Relaxed surfaces of NiTaVO6 (C2/m)

Miller indices refer to the conventional cell with roughly a = 6.7 Å, b = 6.5 Å, c = 8.8 Å, beta = 90.5°. A slab's termination, or an adsorbate's site, needn't be the most stable one. Unless it was free, the lattice is the bulk crystal's, which may come from another functional.

A (100) slab (16 Ni, 96 O, 16 Ta and 16 V atoms), relaxed in r2SCAN:
144
Lattice="10.9556 0 0 3.3236 10.4393 0 0 0 29.2313" pbc="T T F"
O 5.843 4.272 7.25
O 12.983 9.492 7.25
O 7.71 1.631 8.171
O 3.893 6.851 8.171
O 12.545 5.167 8.464
O 8.728 10.386 8.464
Ta 5.875 4.296 8.962
Ta 13.015 9.515 8.962
V 6.692 0.888 9.196
V 2.876 6.107 9.196
O 10.242 1.028 9.382
O 7.902 4.227 9.383
O 6.426 6.248 9.382
O 4.086 9.447 9.383
O 3.1 0.605 9.482
O 5.54 2.387 9.46
O 1.516 2.771 9.482
O 3.955 4.554 9.46
O 10.24 5.824 9.482
O 12.68 7.607 9.46
O 8.656 7.991 9.482
O 11.095 9.774 9.46
Ni 8.965 2.549 9.574
Ni 5.149 7.769 9.574
Ni 3.558 2.601 9.713
Ni 10.697 7.82 9.713
Ta 1.187 0.867 9.88
V 11.552 4.44 9.874
Ta 8.327 6.087 9.88
V 7.736 9.66 9.874
O 10.293 3.521 10.73
O 6.477 8.741 10.73
O 7.704 1.627 10.804
O 3.888 6.847 10.804
O 12.503 5.136 11.008
O 8.688 10.356 11.008
O 5.796 4.238 11.609
O 12.935 9.457 11.609
O 1.174 0.858 11.689
O 3.584 2.62 11.689
O 8.313 6.077 11.689
O 10.723 7.84 11.689
V 4.744 3.469 12.624
V 11.884 8.689 12.624
Ta 7.731 1.648 12.668
Ta 3.915 6.868 12.668
O 3.382 0.172 12.921
O 9.711 1.554 12.901
O 5.829 1.946 12.949
O 1.189 3.171 12.92
O 8.243 3.562 12.9
O 3.623 4.964 12.949
O 10.522 5.391 12.921
O 5.895 6.774 12.901
O 12.969 7.166 12.949
O 8.329 8.39 12.92
O 4.427 8.782 12.9
O 10.762 10.184 12.949
Ni 7.061 5.162 12.984
Ni 12.552 5.172 12.995
Ni 8.736 10.392 12.995
Ni 14.201 10.382 12.984
Ta 10.224 3.469 13.114
Ta 6.408 8.689 13.114
V 2.315 1.691 13.268
V 9.454 6.911 13.268
O 3.411 2.494 14.244
O 10.55 7.714 14.244
O 1.22 0.892 14.308
O 5.795 4.236 14.268
O 8.359 6.111 14.308
O 12.934 9.456 14.268
O 7.673 1.605 14.923
O 3.857 6.825 14.923
O 5.482 0.003 14.987
O 10.238 3.48 14.963
O 1.666 5.222 14.987
O 6.422 8.7 14.963
V 6.578 0.805 15.964
V 2.762 6.025 15.964
Ta 5.809 4.247 16.117
Ta 12.948 9.467 16.117
Ni 3.48 2.544 16.237
Ni 8.972 2.554 16.248
Ni 5.156 7.774 16.248
Ni 10.62 7.764 16.236
O 3.064 0.551 16.283
O 10.138 0.942 16.33
O 5.511 2.325 16.311
O 1.454 2.752 16.282
O 7.79 4.154 16.331
O 3.888 4.546 16.311
O 10.204 5.77 16.283
O 6.322 6.162 16.33
O 12.65 7.545 16.311
O 8.594 7.972 16.282
O 3.974 9.374 16.331
O 11.027 9.766 16.311
Ta 1.162 0.849 16.563
V 11.289 4.247 16.607
Ta 8.301 6.068 16.563
V 7.473 9.467 16.607
O 7.719 1.639 17.543
O 12.449 5.096 17.542
O 3.903 6.859 17.543
O 8.633 10.316 17.542
O 10.237 3.479 17.622
O 6.421 8.698 17.622
O 3.529 2.58 18.223
O 10.669 7.8 18.223
O 1.188 0.869 18.427
O 8.328 6.089 18.427
O 5.739 4.195 18.502
O 12.879 9.415 18.502
Ta 7.706 1.629 19.352
V 4.48 3.276 19.357
Ta 3.89 6.849 19.352
V 11.62 8.496 19.357
Ni 12.475 5.116 19.518
Ni 8.659 10.335 19.518
O 5.793 1.892 19.749
O 3.561 4.946 19.749
Ni 7.067 5.167 19.658
O 12.932 7.112 19.749
O 10.7 10.165 19.749
Ni 14.207 10.387 19.658
O 3.353 0.109 19.771
O 9.607 1.469 19.85
O 1.122 3.162 19.772
O 8.13 3.489 19.849
O 10.493 5.329 19.771
O 5.791 6.688 19.85
O 8.261 8.382 19.772
O 4.314 8.709 19.849
V 2.201 1.609 20.035
V 9.34 6.829 20.035
Ta 10.157 3.421 20.27
Ta 6.341 8.64 20.27
O 3.488 2.55 20.767
O 10.628 7.769 20.767
O 1.183 0.865 21.06
O 8.323 6.085 21.06
O 10.189 3.445 21.981
O 6.373 8.664 21.981

A (010) slab (16 Ni, 96 O, 16 Ta and 16 V atoms), relaxed in r2SCAN:
144
Lattice="11.0591 0 0 2.9639 10.781 0 0 0 27.3302" pbc="T T F"
O 11.058 0.002 7.406
O 7.011 5.392 7.405
O 2.325 1.822 7.471
O 4.687 3.571 7.474
O 9.337 7.213 7.471
O 11.698 8.961 7.474
Ta 1.377 0.723 8.537
Ta 5.634 4.671 8.539
Ta 8.388 6.114 8.537
Ta 12.646 10.062 8.539
O 8.429 0.768 8.592
O 9.64 4.626 8.592
O 4.382 6.159 8.592
O 5.593 10.016 8.592
O 4.874 1.009 8.699
O 11.114 2.628 8.728
Ni 3.506 2.695 8.748
O 6.956 2.765 8.73
O 2.135 4.386 8.697
O 11.885 6.399 8.699
O 7.066 8.018 8.728
Ni 10.518 8.085 8.748
O 2.909 8.155 8.73
O 9.147 9.776 8.697
Ni 9.034 2.697 8.917
Ni 4.987 8.087 8.917
V 6.553 1.13 9.013
V 11.516 4.263 9.014
V 2.506 6.52 9.013
V 7.468 9.654 9.014
O 0 0.002 9.931
O 7.012 5.392 9.931
O 2.325 1.72 10.121
O 4.686 3.673 10.121
O 9.336 7.11 10.121
O 11.697 9.063 10.121
O 6.652 0.96 10.738
O 11.418 4.431 10.738
O 2.605 6.351 10.738
O 7.37 9.821 10.738
O 9.036 2.695 10.871
O 4.988 8.086 10.871
Ni 0 0 11.867
V 2.526 1.516 11.882
V 4.485 3.875 11.883
Ni 7.012 5.391 11.867
V 9.537 6.907 11.882
V 11.497 9.265 11.883
O 8.931 0.147 11.998
O 4.212 1.614 11.994
O 11.544 1.972 12.027
O 6.526 3.42 12.026
O 2.799 3.778 11.994
O 9.139 5.244 11.997
O 4.884 5.538 11.998
O 11.224 7.004 11.994
O 7.497 7.362 12.027
O 2.479 8.81 12.026
O 9.81 9.168 11.994
O 5.092 10.634 11.997
Ni 5.529 0.001 12.151
Ta 7.671 1.984 12.185
Ta 10.398 3.407 12.186
Ni 1.482 5.392 12.151
Ta 3.624 7.375 12.185
Ta 6.351 8.797 12.186
O 9.035 2.696 13.4
O 4.987 8.087 13.4
O 6.707 0.943 13.454
O 11.364 4.449 13.454
O 2.659 6.333 13.454
O 7.316 9.84 13.454
O 0.001 -0.001 13.931
O 2.328 1.752 13.876
O 4.683 3.637 13.877
O 7.012 5.39 13.931
O 9.34 7.143 13.876
O 11.694 9.027 13.877
Ta 1.364 0.711 15.145
Ta 5.648 4.679 15.144
Ta 8.375 6.102 15.145
Ta 12.66 10.069 15.144
Ni 3.506 2.694 15.179
Ni 10.518 8.085 15.179
O 8.55 0.723 15.303
O 4.823 1.082 15.336
O 11.163 2.548 15.332
O 6.907 2.842 15.334
O 2.189 4.308 15.336
O 9.521 4.666 15.304
O 4.502 6.114 15.303
O 11.835 6.472 15.336
O 7.115 7.938 15.332
O 2.86 8.233 15.334
O 9.2 9.698 15.336
O 5.473 10.056 15.304
V 6.51 1.179 15.448
V 11.561 4.211 15.447
V 2.462 6.569 15.448
V 7.514 9.602 15.447
Ni 9.035 2.695 15.463
Ni 4.987 8.085 15.463
O 0 0 16.459
O 7.011 5.391 16.459
O 2.383 1.735 16.592
O 4.629 3.655 16.592
O 9.395 7.125 16.592
O 11.641 9.046 16.592
O 6.711 0.975 17.209
O 11.361 4.413 17.209
O 2.663 6.366 17.209
O 7.313 9.803 17.209
O 9.035 2.694 17.399
O 4.987 8.084 17.399
V 2.482 1.566 18.317
V 4.531 3.823 18.317
V 9.493 6.956 18.317
V 11.543 9.213 18.317
Ni 7.012 5.389 18.413
Ni 2.965 10.779 18.413
Ni 5.529 0 18.582
O 8.98 0.067 18.602
O 4.161 1.686 18.632
O 2.852 3.7 18.633
O 9.09 5.321 18.6
Ni 1.481 5.391 18.582
O 4.933 5.458 18.602
O 11.173 7.077 18.632
O 9.864 9.091 18.633
O 5.043 10.711 18.6
O 0.606 1.927 18.738
O 6.406 3.46 18.738
O 7.617 7.318 18.738
O 13.418 8.851 18.738
Ta 7.659 1.972 18.793
Ta 10.413 3.415 18.791
Ta 3.611 7.362 18.793
Ta 6.365 8.805 18.791
O 6.71 0.873 19.859
O 9.036 2.694 19.925
O 11.36 4.515 19.856
O 2.662 6.264 19.859
O 4.989 8.084 19.925
O 7.312 9.906 19.856

A (021) slab (16 Ni, 96 O, 16 Ta and 16 V atoms), relaxed in r2SCAN:
144
Lattice="9.9676 0 0 -4.4229 12.7358 0 0 0 27.0455" pbc="T T F"
O 6.642 2.392 6.932
O 4.149 9.247 7.118
O 1.497 0.479 7.746
O -0.775 6.983 7.775
O 6.609 7.914 7.932
O 3.249 4.821 8.136
O 9.073 1.773 8.208
V 7.544 2.714 8.173
O 8.189 4.416 8.167
V 5.368 9.143 8.176
O 6.195 10.711 8.272
O 1.061 11.018 8.255
Ni 2.735 10.059 8.51
Ta 7.541 6.271 8.575
Ta 5.358 12.668 8.561
O 4.193 1.546 8.67
O 1.956 8.177 8.712
O 3.768 11.73 8.699
Ni 0.029 3.668 8.974
Ni -2.111 10.116 9.135
Ta 2.583 1.05 9.242
O 1.813 2.897 9.309
O 0.963 5.447 9.316
O 5.923 5.65 9.336
Ta 0.31 7.519 9.265
O -0.445 9.244 9.446
V 2.555 4.644 9.532
O -1.208 11.809 9.465
O 6.72 2.437 9.682
O 4.57 8.858 9.709
V 0.455 11.171 9.783
O -1.573 6.655 10.142
O 0.594 0.228 10.173
O 4.321 3.816 10.439
O 3.484 6.175 10.418
O 2.184 10.257 10.437
O 1.288 12.565 10.439
Ni 4.981 1.77 10.481
Ni 2.743 8.17 10.578
O -0.708 3.285 10.735
V 4.952 5.322 10.878
O -2.904 9.711 10.851
O 3.178 1.186 11.185
O 0.964 7.514 11.192
V 2.989 11.768 11.25
O 8.059 0.693 11.319
O 6.799 4.566 11.496
O 5.93 7.158 11.489
O 4.529 10.98 11.451
Ta 7.404 2.801 11.609
Ta 5.352 8.912 11.643
O 1.962 4.239 11.683
O -0.234 10.616 11.733
Ni 7.724 6.335 11.991
Ni 5.506 12.725 12.019
O 5.817 2.06 12.303
Ta 0.419 3.453 12.306
O 3.611 8.494 12.325
O 0.972 1.692 12.502
O -0.336 5.554 12.489
O -1.242 8.06 12.537
Ta -1.759 9.847 12.494
O -2.539 11.973 12.529
O 4.572 5.254 12.725
O 2.335 11.618 12.843
V 2.728 0.668 12.88
V 0.496 6.988 12.889
O 8.503 3.01 13.151
O 6.272 9.461 13.203
O 2.02 6.532 13.439
O 4.237 0.176 13.464
Ni 2.818 4.596 13.472
O 3.565 2.645 13.579
O 1.359 9.025 13.604
Ni 0.561 10.961 13.571
O 7.075 6.097 13.84
O 4.844 12.547 13.892
V 5.074 2.153 14.164
O 1.044 3.939 14.2
V 2.883 8.57 14.155
O -1.193 10.304 14.318
O 6.83 1.13 14.541
O 5.919 3.584 14.514
Ta 5.139 5.71 14.549
O 4.621 7.497 14.506
O 3.716 10.003 14.554
O 1.985 0.761 14.74
O -0.232 7.063 14.718
Ta 2.961 12.105 14.737
Ni 7.841 2.832 15.025
Ni 5.623 9.222 15.053
O 3.614 4.941 15.31
Ta 0.398 0.02 15.434
Ta -1.973 6.646 15.401
O 1.418 11.318 15.36
O -3.419 10.991 15.547
O -1.15 4.577 15.593
O -2.55 8.399 15.555
O -0.257 2.128 15.724
V 0.39 3.789 15.794
O 4.624 1.636 15.858
O 2.415 8.043 15.851
O 6.283 5.846 16.193
V -1.573 10.235 16.165
O 4.088 12.273 16.308
Ni 0.637 7.387 16.465
Ni 2.821 1.052 16.563
O 2.091 2.992 16.604
O 1.195 5.3 16.606
O -0.104 9.382 16.625
O -0.942 11.742 16.604
O 7.208 2.594 16.871
O 4.952 8.902 16.901
V 2.924 4.385 17.26
O -1.19 6.7 17.335
O 1.082 0.384 17.361
V 0.825 10.913 17.512
O 4.588 3.748 17.579
O 3.825 6.313 17.597
O -2.544 9.907 17.707
O 2.416 10.11 17.727
O 1.566 12.66 17.734
Ta 5.219 1.771 17.801
Ta 3.07 8.038 17.778
Ni 5.491 5.441 17.908
Ni 3.351 11.889 18.07
O -0.389 3.827 18.344
O 1.424 7.38 18.331
O 3.61 1.275 18.373
Ta 7.989 2.89 18.482
Ni 0.644 5.498 18.534
Ta 5.806 9.287 18.468
O 8.698 1.049 18.835
O 2.318 4.539 18.788
O 7.152 4.847 18.772
V 0.258 0.108 18.87
V -1.988 6.415 18.868
O 0.13 10.737 18.907
O 5.158 11.142 18.876
O 6.739 7.643 19.111
O 6.305 2.342 19.298
O 4.155 8.575 19.268
O -0.769 6.31 19.926
O 1.162 0.431 20.11

A (10-1) slab (16 Ni, 96 O, 16 Ta and 16 V atoms), relaxed in r2SCAN:
144
Lattice="11.0591 0 0 0 12.9316 0 0 0 26.5113" pbc="T T F"
O 2.005 1.64 7.298
O 2.006 4.827 7.298
O 2.006 8.106 7.298
O 2.005 11.293 7.299
V 2.588 0.001 7.788
O 4.243 0.001 7.807
V 2.588 6.466 7.788
O 4.243 6.466 7.806
O 8.456 3.233 8.294
O 8.456 9.699 8.293
Ta 1.395 3.233 8.364
Ta 1.395 9.699 8.364
O 9.021 0 8.984
O 11.043 2.001 9
O 11.043 4.466 8.999
O 9.021 6.466 8.985
O 11.043 8.467 8.999
O 11.043 10.931 8.999
Ni 11.031 0.001 9.229
Ni 11.031 6.466 9.229
Ni 5.441 0 9.325
Ni 5.441 6.466 9.325
O 2.021 0.001 9.388
O 2.022 6.466 9.387
Ta 9.517 3.234 9.653
Ta 9.517 9.699 9.652
O 2.513 3.233 9.789
O 2.513 9.699 9.789
O 4.305 1.392 10.142
O 4.304 5.074 10.142
O 4.305 7.858 10.142
O 4.304 11.54 10.142
O 6.154 3.234 10.447
O 6.154 9.7 10.446
V 8.53 0.001 10.544
V 4.536 3.233 10.507
V 8.53 6.466 10.544
V 4.537 9.698 10.507
O 6.817 -0.001 10.616
O 6.817 6.465 10.615
O 8.713 1.861 10.85
O 8.713 8.326 10.85
O 8.713 11.072 10.85
O 8.713 4.606 10.851
O 10.562 0 11.131
O 10.563 6.466 11.131
Ta 3.351 0 11.22
Ta 3.352 6.466 11.22
O 11.002 3.233 11.753
O 11.002 9.698 11.753
O 1.998 1.249 11.89
Ni 1.989 3.233 11.884
Ni 7.609 3.233 11.875
O 1.999 5.216 11.89
O 1.998 7.715 11.89
Ni 1.989 9.699 11.884
Ni 7.609 9.699 11.874
O 1.999 11.682 11.89
O 4.065 3.233 12.126
O 4.066 9.698 12.125
Ta 0.578 0 12.624
O 4.513 0 12.644
Ta 0.578 6.466 12.624
O 4.513 6.466 12.644
O 6.379 1.869 12.85
O 6.379 8.334 12.849
O 6.379 11.063 12.85
O 6.379 4.597 12.85
O 8.232 0.001 13.053
O 8.232 6.467 13.053
V 6.57 0 13.151
V 6.57 6.466 13.152
V 10.561 3.233 13.36
V 10.56 9.699 13.36
O 8.899 3.232 13.458
O 8.898 9.698 13.458
O 10.752 1.364 13.662
O 10.751 5.101 13.661
O 10.752 7.83 13.662
O 10.751 11.567 13.661
O 1.558 3.233 13.868
Ta 5.493 3.233 13.887
O 1.558 9.699 13.868
Ta 5.493 9.699 13.887
O 2.006 0 14.386
O 2.006 6.466 14.386
Ni 4.082 0 14.627
Ni 9.522 0 14.637
O 4.073 1.983 14.622
O 4.073 4.482 14.621
Ni 4.082 6.466 14.627
Ni 9.522 6.466 14.636
O 4.073 8.449 14.622
O 4.073 10.948 14.621
O 6.128 0 14.758
O 6.128 6.466 14.758
Ta 2.72 3.233 15.291
Ta 2.72 9.699 15.291
O 6.568 3.232 15.38
O 6.568 9.698 15.38
O 8.417 1.372 15.662
O 8.417 5.093 15.661
O 8.417 7.838 15.661
O 8.417 11.559 15.661
O 10.314 3.234 15.896
O 10.314 9.699 15.895
V 1.535 0 16.004
V 8.601 3.232 15.967
V 1.535 6.466 16.004
V 8.601 9.698 15.967
O 10.977 6.464 16.065
O 10.976 12.93 16.065
O 1.767 1.841 16.369
O 1.767 4.624 16.369
O 1.767 8.307 16.369
O 1.767 11.09 16.369
O 3.558 0 16.722
O 3.558 6.466 16.722
Ta 7.613 -0.001 16.859
Ta 7.613 6.465 16.859
O 4.05 3.232 17.124
O 4.05 9.698 17.124
Ni 0.63 3.233 17.187
Ni 0.63 9.698 17.186
Ni 6.099 3.232 17.282
Ni 6.1 9.698 17.282
O 6.088 1.232 17.512
O 8.109 3.233 17.527
O 6.088 5.233 17.512
O 6.088 7.697 17.512
O 8.109 9.699 17.527
O 6.088 11.699 17.512
Ta 4.677 0 18.147
Ta 4.677 6.465 18.147
O 8.674 0 18.218
O 8.674 6.466 18.218
O 1.828 3.233 18.705
V 3.483 3.232 18.723
O 1.829 9.698 18.705
V 3.484 9.698 18.723
O 4.066 1.593 19.213
O 4.066 4.872 19.213
O 4.066 8.058 19.213
O 4.066 11.338 19.213
